Relaxed structures: Fm-3m Al(110) on P6/mmm NbAu2(11-20)

4 cells of Al(110) on 2 of NbAu2(11-20), with [1-10] along [0001]; the film is strained by +1.2% and −2.8% in the plane and +0.7% along its normal. The learned potential PET-MAD placed the film on the substrate, for up to three pairs of terminations. DFT then relaxed up to 6 Å on each side of the interface, with the rest of the substrate held and the rest of the film rigid, and the same atoms of each slab alone.

The interface (Al36Au20Nb10), relaxed in r2SCAN+rVV10:
66
Lattice="5.467 0 0 0 8.0547 0 0 0 36" pbc="T T F"
Au 1.371 2.588 6.564
Au 4.105 2.588 6.564
Au 1.366 5.468 6.567
Au 4.099 5.468 6.567
Nb 0.002 0.003 6.897
Nb 2.735 0.003 6.897
Nb 2.73 4.029 8.929
Nb 5.464 4.029 8.929
Au 1.367 1.359 9.036
Au 4.1 1.359 9.036
Au 1.365 6.697 9.038
Au 4.098 6.697 9.038
Nb 0 0 11.336
Nb 2.733 0 11.336
Au 1.367 2.685 11.336
Au 4.1 2.685 11.336
Au 1.367 5.37 11.336
Au 4.1 5.37 11.336
Au 1.364 1.367 13.645
Au 4.098 1.367 13.645
Au 4.098 6.683 13.65
Nb 0 4.027 13.702
Nb 2.732 4.027 13.702
Au 1.365 6.683 13.65
Nb 2.729 0.003 15.794
Nb 5.463 0.003 15.794
Au 1.366 2.605 16.088
Au 4.1 2.604 16.088
Au 1.366 5.453 16.101
Au 4.099 5.453 16.101
Al 1.343 4.009 18.211
Al 4.077 4.009 18.211
Al 1.358 8.009 18.174
Al 4.091 8.01 18.174
Al 2.715 2.013 19.59
Al 5.449 2.013 19.59
Al 2.715 5.985 19.606
Al 5.449 5.985 19.606
Al 1.35 8.03 21.013
Al 4.083 8.03 21.013
Al 1.348 3.999 21.072
Al 4.082 3.999 21.072
Al 2.716 1.975 22.44
Al 5.449 1.975 22.44
Al 2.715 6.028 22.442
Al 5.449 6.028 22.442
Al 1.349 4.002 23.919
Al 4.082 4.002 23.919
Al 1.349 8.029 23.919
Al 4.082 8.029 23.919
Al 2.716 1.987 25.369
Al 5.449 1.987 25.369
Al 2.716 6.014 25.369
Al 5.449 6.014 25.369
Al 1.349 4.002 26.742
Al 4.083 4.002 26.742
Al 1.349 8.029 26.742
Al 4.083 8.029 26.742
Al 2.714 1.988 28.22
Al 5.447 1.988 28.22
Al 2.714 6.015 28.22
Al 5.447 6.015 28.22
Al 1.347 4.004 29.551
Al 4.08 4.004 29.551
Al 1.347 8.031 29.551
Al 4.08 8.031 29.551

The strained slab of Fm-3m Al(110) alone (Al36), relaxed in r2SCAN+rVV10:
36
Lattice="5.467 0 0 0 8.0547 0 0 0 25.6" pbc="T T F"
Al 1.352 4.003 7.163
Al 4.086 4.003 7.163
Al 1.352 8.031 7.163
Al 4.085 8.031 7.163
Al 2.719 1.99 8.474
Al 5.452 1.99 8.474
Al 2.719 6.017 8.474
Al 5.452 6.017 8.474
Al 1.352 4.003 9.939
Al 4.085 4.003 9.939
Al 1.352 8.031 9.939
Al 4.085 8.031 9.939
Al 2.719 1.99 11.327
Al 5.452 1.99 11.327
Al 2.719 6.017 11.327
Al 5.452 6.017 11.327
Al 1.352 4.004 12.791
Al 4.085 4.004 12.791
Al 1.352 8.031 12.791
Al 4.085 8.031 12.791
Al 2.719 1.989 14.241
Al 5.452 1.989 14.241
Al 2.719 6.016 14.241
Al 5.452 6.016 14.241
Al 1.352 4.004 15.614
Al 4.086 4.004 15.614
Al 1.352 8.031 15.614
Al 4.086 8.031 15.614
Al 2.717 1.99 17.092
Al 5.45 1.99 17.092
Al 2.717 6.017 17.092
Al 5.45 6.017 17.092
Al 1.35 4.006 18.423
Al 4.083 4.006 18.423
Al 1.35 8.033 18.423
Al 4.083 8.033 18.423
